Relaxed structures from a DFT study of a free-standing (110) film of 8 cation layers cut from monoclinic (P21/c) ZrO2; with 3 × (O replaced by 2 F) on each face per 39 Å² cell

They can include metastable forms, forms that only their symmetry keeps from distorting, and reference structures, such as a clean host or a free molecule. Many lattices were held, and may come from another functional. Learned potentials proposed many of the starting structures, and made any amorphous part.

A film (12 F, 26 O and 16 Zr atoms), relaxed in r2SCAN+rVV10:
54
Lattice="5.2913 0 0 -0.8144 7.2829 0 0 0 30.6" pbc="T T F"
F 4.572 4.115 7.017
F 4.602 0.101 7.212
F 2.578 3.175 8.57
F 2.504 0.722 8.856
Zr 4.456 3.976 8.894
Zr 4.648 0.283 9.082
O 0.119 2.162 9.089
O -0.194 5.914 9.235
F 2.657 5.673 9.381
Zr 1.943 2.195 10.407
F 0.91 4.072 10.444
O 3.617 3.422 10.788
Zr 1.149 6.191 10.782
O 0.714 0.525 10.966
O 3.369 0.528 11.016
O -0.243 5.537 12.362
O 2.399 5.601 12.381
O 1.896 2.663 12.464
Zr 4.626 0.037 12.651
Zr 3.704 3.832 12.773
O 4.569 2.021 13.177
O 1.131 0.301 13.811
Zr 1.147 5.732 14.154
Zr 1.088 2.299 14.328
O -0.148 4.085 14.538
O 2.957 6.906 14.467
O 2.5 3.996 14.584
O 2.382 1.855 16.015
O 5.03 1.767 16.061
O 1.113 6.228 16.132
Zr 3.794 3.553 16.271
Zr 3.737 0.119 16.445
O 3.753 5.55 16.789
O 0.314 3.83 17.422
Zr 1.18 2.02 17.826
Zr 0.26 5.814 17.948
O 2.987 3.189 18.134
O 2.486 0.25 18.217
O 5.129 0.314 18.236
O 1.518 5.324 19.583
O 4.172 5.326 19.634
O 1.269 2.429 19.811
Zr 2.924 6.944 19.816
F 3.976 1.78 20.152
Zr 2.943 3.656 20.192
F 2.232 0.176 21.219
O 4.267 7.222 21.363
O 4.767 3.688 21.511
Zr 0.238 5.569 21.517
Zr 0.43 1.877 21.705
F 2.38 5.126 21.744
F 2.311 2.674 22.028
F 0.281 5.748 23.387
F 0.331 1.731 23.583

A film (12 F, 26 O and 16 Zr atoms), relaxed in r2SCAN+rVV10:
54
Lattice="5.2913 0 0 -0.8144 7.2829 0 0 0 30.7" pbc="T T F"
F 0.563 4.456 7.003
F 4.807 0.001 7.322
F 3.152 3.924 8.236
Zr -0.264 4.04 8.633
F 2.874 1.558 8.868
F 2.042 6.293 9.043
O 0.277 2.099 9.085
Zr 4.576 0.316 9.173
O -0.576 5.837 9.6
O 1.15 4.103 10.325
Zr 1.842 2.222 10.531
F 3.747 3.361 10.877
Zr 1.097 6.066 10.865
O 0.684 0.548 11.058
O 3.308 0.457 11.09
O -0.274 5.516 12.52
O 2.391 5.558 12.493
O 1.97 2.682 12.596
Zr 4.596 0.035 12.686
Zr 3.724 3.856 12.965
O 4.606 2.038 13.225
O 1.112 0.3 13.911
Zr 1.143 5.752 14.251
Zr 1.101 2.285 14.424
O 2.937 6.941 14.544
O 2.524 4.003 14.713
O -0.138 4.067 14.658
O 2.385 1.855 16.125
O 5.035 1.765 16.167
O 1.127 6.217 16.239
Zr 3.804 3.544 16.403
Zr 3.744 0.113 16.532
O 3.771 5.553 16.884
O 0.317 3.825 17.546
Zr 1.186 2.014 17.938
Zr 0.27 5.816 18.057
O 2.498 0.249 18.318
O 5.139 0.311 18.343
O 2.988 3.192 18.251
O 1.525 5.326 19.694
O 4.177 5.325 19.745
O 1.277 2.423 19.926
Zr 2.931 6.946 19.92
F 3.983 1.782 20.259
Zr 2.945 3.655 20.311
F 2.239 0.171 21.327
O 4.27 7.223 21.472
O 4.771 3.687 21.623
Zr 0.241 5.57 21.628
Zr 0.434 1.876 21.819
F 2.376 5.115 21.863
F 2.318 2.665 22.143
F 0.271 5.746 23.499
F 0.337 1.725 23.697

A film (12 F, 26 O and 16 Zr atoms), relaxed in r2SCAN+rVV10:
54
Lattice="5.2913 0 0 -0.8144 7.2829 0 0 0 30.8" pbc="T T F"
F 0.55 4.472 7.006
F 3.989 7.27 7.323
F 3.137 3.925 8.234
Zr -0.279 4.047 8.633
F 2.864 1.557 8.856
F 2.028 6.297 9.042
O 0.266 2.103 9.075
Zr 4.566 0.319 9.171
O -0.592 5.839 9.605
O 1.137 4.107 10.322
Zr 1.833 2.226 10.516
F 3.737 3.369 10.867
Zr 1.085 6.071 10.865
O 3.297 0.462 11.085
O 0.674 0.555 11.053
O -0.287 5.524 12.517
O 2.376 5.565 12.493
O 1.964 2.687 12.581
Zr 4.583 0.039 12.681
Zr 3.715 3.868 12.958
O 4.597 2.047 13.207
O 1.094 0.302 13.915
Zr 1.133 5.762 14.263
Zr 1.088 2.296 14.392
O 2.922 6.952 14.538
O 2.517 4.008 14.705
O -0.147 4.074 14.651
O 2.361 1.849 16.093
O 5.025 1.784 16.146
O 1.143 6.189 16.26
Zr 3.789 3.562 16.406
Zr 3.747 0.095 16.535
O 3.786 5.555 16.883
O 0.281 3.81 17.592
Zr 1.165 1.99 17.839
Zr 0.297 5.818 18.117
O 2.913 3.173 18.217
O 2.504 0.294 18.305
O 5.167 0.334 18.28
O 4.205 5.306 19.745
O 1.583 5.398 19.714
F 1.144 2.488 19.932
Zr 2.981 7.073 19.934
Zr 3.047 3.633 20.282
O 3.748 1.754 20.474
O 0.181 0.021 21.194
Zr 0.315 5.542 21.627
O 4.615 3.758 21.721
F 2.037 6.848 21.756
F 2.016 4.303 21.942
Zr -0.121 1.817 22.161
F 1.755 1.934 22.557
F 0.079 5.867 23.476
F 4.351 1.397 23.794

A film (12 F, 26 O and 16 Zr atoms), relaxed in r2SCAN+rVV10:
54
Lattice="5.2913 0 0 -0.8144 7.2829 0 0 0 30.3" pbc="T T F"
F -0.325 4.01 6.987
F 4.47 0.215 7.11
F 2.722 3.09 8.391
F 2.419 0.705 8.755
F 0.125 2.113 8.765
Zr 4.485 4.099 8.811
Zr 4.525 0.249 8.993
O -0.241 6.026 9.019
F 2.675 5.629 9.18
O 0.862 4.053 10.134
Zr 1.908 2.305 10.284
Zr 1.098 6.113 10.615
O 3.672 3.317 10.65
O 0.66 0.573 10.771
O 3.358 0.436 10.869
O -0.261 5.537 12.199
O 2.391 5.555 12.23
O 1.909 2.671 12.334
Zr 4.615 0.028 12.492
Zr 3.719 3.819 12.64
O 4.562 1.997 13.058
O 1.154 0.29 13.634
Zr 1.157 5.721 14.001
Zr 1.099 2.275 14.185
O 2.974 6.868 14.322
O 2.511 3.98 14.449
O -0.14 4.071 14.378
O 5.042 1.733 15.924
O 2.391 1.825 15.852
O 1.114 6.219 15.98
Zr 3.803 3.529 16.117
Zr 3.745 0.083 16.301
O 3.748 5.514 16.667
O 0.34 3.807 17.244
Zr 1.183 1.986 17.662
Zr 0.287 5.777 17.81
O 2.993 3.133 17.968
O 2.511 0.249 18.072
O 5.164 0.268 18.103
O 1.544 5.369 19.433
O 4.242 5.232 19.53
O 1.23 2.487 19.652
Zr 2.991 6.974 19.687
Zr 2.994 3.499 20.018
O 4.041 1.751 20.168
F 2.229 0.175 21.123
Zr 0.378 5.555 21.309
O 4.33 7.061 21.283
Zr 0.417 1.705 21.491
F 4.778 3.691 21.537
F 2.485 5.098 21.547
F 2.178 2.714 21.911
F 0.438 5.589 23.192
F -0.073 1.794 23.313

A film (12 F, 26 O and 16 Zr atoms), relaxed in r2SCAN+rVV10:
54
Lattice="5.2913 0 0 -0.8144 7.2829 0 0 0 30.3" pbc="T T F"
F 0.262 4.162 7.014
F 4.802 0.103 7.083
F 2.874 4.405 7.876
F 3.219 1.99 8.571
Zr 4.57 3.924 8.602
F 0.469 2.025 8.677
F 1.813 6.641 8.7
Zr 4.531 0.274 8.94
O 4.541 5.812 9.408
O 1.06 4.115 9.988
Zr 1.956 2.336 10.36
O 3.738 3.356 10.631
Zr 1.04 6.072 10.577
O 0.654 0.605 10.702
O 3.287 0.484 10.787
O -0.278 5.569 12.227
O 2.364 5.603 12.18
O 1.886 2.743 12.326
Zr 4.586 0.077 12.419
Zr 3.724 3.877 12.606
O 4.538 2.034 13.022
O 1.129 0.345 13.587
Zr 1.14 5.77 13.967
Zr 1.071 2.312 14.182
O 2.954 6.922 14.27
O 2.493 4.032 14.426
O -0.153 4.102 14.363
O 2.373 1.871 15.828
O 5.024 1.779 15.896
O 1.094 6.275 15.945
Zr 3.783 3.581 16.085
Zr 3.729 0.127 16.259
O 3.733 5.565 16.635
O 0.326 3.855 17.216
Zr 1.169 2.035 17.641
Zr 0.276 5.825 17.78
O 2.978 3.184 17.941
O 2.502 0.298 18.038
O 5.153 0.316 18.072
O 1.533 5.42 19.404
O 4.232 5.283 19.5
O 1.219 2.538 19.626
Zr 2.981 7.026 19.654
Zr 2.984 3.551 19.99
O 4.032 1.804 20.139
F 2.219 0.228 21.09
Zr 0.369 5.608 21.279
O 4.319 7.113 21.252
Zr 0.406 1.756 21.465
F 4.768 3.745 21.509
F 2.475 5.149 21.517
F 2.168 2.765 21.884
F 0.433 5.652 23.161
F -0.086 1.848 23.286

A film (12 F, 26 O and 16 Zr atoms), relaxed in r2SCAN+rVV10:
54
Lattice="5.2913 0 0 -0.8144 7.2829 0 0 0 30.5" pbc="T T F"
F 4.744 0.395 6.981
F 0.198 3.712 7.349
F 3.161 5.148 7.991
F 3.098 2.158 8.701
F 1.456 6.803 8.775
Zr 3.455 7.261 8.752
Zr 4.533 3.911 8.976
F 0.242 1.749 9.173
O 4.554 5.889 9.726
O 1.043 4.066 10.094
Zr 1.936 2.221 10.599
O 3.418 0.407 10.786
Zr 1.054 6.076 10.822
O 3.69 3.359 10.851
O 0.898 0.554 11.27
O 2.378 5.613 12.394
O -0.25 5.505 12.461
Zr 4.62 0.048 12.594
O 1.882 2.743 12.551
Zr 3.72 3.851 12.862
O 4.536 2.009 13.202
O 1.063 0.297 13.931
Zr 1.145 5.754 14.206
Zr 1.061 2.283 14.415
O 2.93 6.926 14.474
O -0.154 4.065 14.601
O 2.5 4.013 14.651
O 5.018 1.769 16.129
O 2.368 1.858 16.059
O 1.129 6.217 16.19
Zr 3.784 3.563 16.328
Zr 3.735 0.104 16.47
O 3.758 5.556 16.847
O 0.317 3.833 17.465
Zr 1.171 2.018 17.877
Zr 0.285 5.809 18.016
O 2.972 3.179 18.175
O 2.512 0.284 18.26
O 5.164 0.298 18.3
O 1.541 5.409 19.638
O 4.235 5.267 19.733
O 1.226 2.519 19.864
Zr 2.988 7.016 19.877
Zr 2.987 3.535 20.228
O 4.04 1.791 20.364
F 2.225 0.208 21.316
Zr 0.371 5.595 21.509
O 4.319 7.098 21.482
Zr 0.41 1.739 21.7
F 4.777 3.729 21.744
F 2.47 5.111 21.757
F 2.18 2.728 22.122
F 0.432 5.652 23.391
F -0.092 1.832 23.519
